Relaxed crystal structures

Hf2TaC2N (P-3m1), relaxed in r2SCAN:
{"group": "P-3m1", "cell": {"a": 3.218, "c": 7.843}, "sites": [["N", "1a", 0, 0, 0], ["Hf", "2d", "1/3", "2/3", 0.1757], ["C", "2d", "2/3", "1/3", 0.3362], ["Ta", "1b", 0, 0, 0.5]]}

Hf2TaC2N (Immm), relaxed in r2SCAN:
{"group": "Immm", "cell": {"a": 3.204, "b": 4.558, "c": 9.63}, "sites": [["Ta", "2a", 0, 0, 0], ["Hf", "4i", 0, 0, 0.3302], ["C", "4j", 0.5, 0, 0.1632], ["N", "2d", 0.5, 0, 0.5]]}

Hf2TaC2N (P3m1), relaxed in r2SCAN:
{"group": "P3m1", "cell": {"a": 3.221, "c": 7.864}, "sites": [["N", "1a", 0, 0, 0], ["Ta", "1b", "1/3", "2/3", 0.1671], ["C", "1c", "2/3", "1/3", 0.3164], ["Hf", "1a", 0, 0, 0.4897], ["C", "1b", "1/3", "2/3", 0.6667], ["Hf", "1c", "2/3", "1/3", 0.826]]}

Hf4Ta2C3N2 (R-3m), relaxed in r2SCAN:
{"group": "R-3m", "cell": {"a": 3.197, "c": 46.764}, "sites": [["C", "3a", 0, 0, 0], ["Hf", "6c", 0, 0, 0.3613], ["N", "6c", 0, 0, 0.2761], ["Hf", "6c", 0, 0, 0.0865], ["C", "6c", 0, 0, 0.4481], ["Ta", "6c", 0, 0, 0.1927]]}

Hf4Ta2ReC3N2 (P63/mmc), relaxed in r2SCAN:
{"group": "P6_3/mmc", "cell": {"a": 3.175, "c": 34.951}, "sites": [["C", "2a", 0, 0, 0], ["Hf", "4f", "1/3", "2/3", 0.0376], ["N", "4f", "2/3", "1/3", 0.0768], ["Hf", "4e", 0, 0, 0.1158], ["C", "4f", "1/3", "2/3", 0.1541], ["Ta", "4f", "2/3", "1/3", 0.1898], ["Re", "2b", 0, 0, 0.25]]}

Hf8Ta4C7N4 (P3m1), relaxed in r2SCAN:
{"group": "P3m1", "cell": {"a": 6.408, "c": 7.856}, "sites": [["N", "1a", 0, 0, 0], ["N", "3d", 0.5003, 0.4997, -0.0065], ["Hf", "1c", "2/3", "1/3", 0.1704], ["Hf", "3d", 0.1649, 0.8351, 0.1656], ["C", "3d", 0.8341, 0.1659, 0.331], ["Ta", "1a", 0, 0, 0.491], ["Ta", "3d", 0.5057, 0.4943, 0.4991], ["C", "1c", "2/3", "1/3", 0.6549], ["C", "3d", 0.1675, 0.8325, 0.6573], ["Hf", "1b", "1/3", "2/3", 0.8191], ["Hf", "3d", 0.8333, 0.1667, 0.8221]]}

Hf12C7N4 (P3m1), relaxed in r2SCAN:
{"group": "P3m1", "cell": {"a": 6.506, "c": 7.964}, "sites": [["N", "1a", 0, 0, 0], ["N", "3d", 0.4993, 0.5007, -0.0041], ["Hf", "1c", "2/3", "1/3", 0.1695], ["Hf", "3d", 0.1621, 0.8379, 0.1604], ["C", "3d", 0.8332, 0.1668, 0.3239], ["Hf", "1a", 0, 0, 0.4938], ["Hf", "3d", 0.5043, 0.4957, 0.4998], ["C", "1c", "2/3", "1/3", 0.6635], ["C", "3d", 0.1675, 0.8325, 0.6663], ["Hf", "1b", "1/3", "2/3", 0.8234], ["Hf", "3d", 0.8334, 0.1666, 0.8264]]}

Hf2TaC2N (P4/nmm), relaxed in r2SCAN:
{"group": "P4/nmm", "origin": 2, "cell": {"a": 3.21, "c": 13.632}, "sites": [["Ta", "2c", 0.25, 0.25, 0.0816], ["C", "2c", 0.25, 0.25, 0.9195], ["C", "2c", 0.25, 0.25, 0.2479], ["Hf", "2c", 0.25, 0.25, 0.7544], ["Hf", "2c", 0.25, 0.25, 0.4129], ["N", "2c", 0.25, 0.25, 0.5817]]}

Hf2TaC2N (P-3m1), relaxed in r2SCAN:
{"group": "P-3m1", "cell": {"a": 3.213, "c": 15.724}, "sites": [["C", "1a", 0, 0, 0], ["Hf", "2d", "1/3", "2/3", 0.0826], ["N", "2d", "2/3", "1/3", 0.1701], ["Hf", "2c", 0, 0, 0.2556], ["C", "2d", "1/3", "2/3", 0.338], ["Ta", "2d", "2/3", "1/3", 0.42], ["C", "1b", 0, 0, 0.5]]}

Hf2TaC3 (P63/mmc), relaxed in r2SCAN:
{"group": "P6_3/mmc", "cell": {"a": 3.222, "c": 15.973}, "sites": [["C", "2a", 0, 0, 0], ["Hf", "4f", "1/3", "2/3", 0.0846], ["C", "4f", "2/3", "1/3", 0.1685], ["Ta", "2b", 0, 0, 0.25]]}

Hf2TaC2N (R-3m), relaxed in r2SCAN:
{"group": "R-3m", "cell": {"a": 3.195, "c": 47.679}, "sites": [["C", "3a", 0, 0, 0], ["Hf", "6c", 0, 0, 0.3606], ["N", "6c", 0, 0, 0.277], ["Hf", "6c", 0, 0, 0.0851], ["C", "6c", 0, 0, 0.4446], ["Ta", "6c", 0, 0, 0.1938], ["C", "3b", 0, 0, 0.5]]}

Hf2TaC2N (P63mc), relaxed in r2SCAN:
{"group": "P6_3mc", "cell": {"a": 3.203, "c": 31.616}, "sites": [["C", "2b", "2/3", "1/3", 0], ["Hf", "2a", 0, 0, 0.0415], ["N", "2b", "1/3", "2/3", 0.085], ["Hf", "2b", "2/3", "1/3", 0.1269], ["C", "2a", 0, 0, 0.169], ["Ta", "2b", "1/3", "2/3", 0.2095], ["C", "2b", "2/3", "1/3", 0.2487], ["Ta", "2a", 0, 0, 0.2904], ["C", "2b", "2/3", "1/3", 0.3325], ["Hf", "2b", "1/3", "2/3", 0.3718], ["N", "2a", 0, 0, 0.4154], ["Hf", "2b", "2/3", "1/3", 0.4591]]}
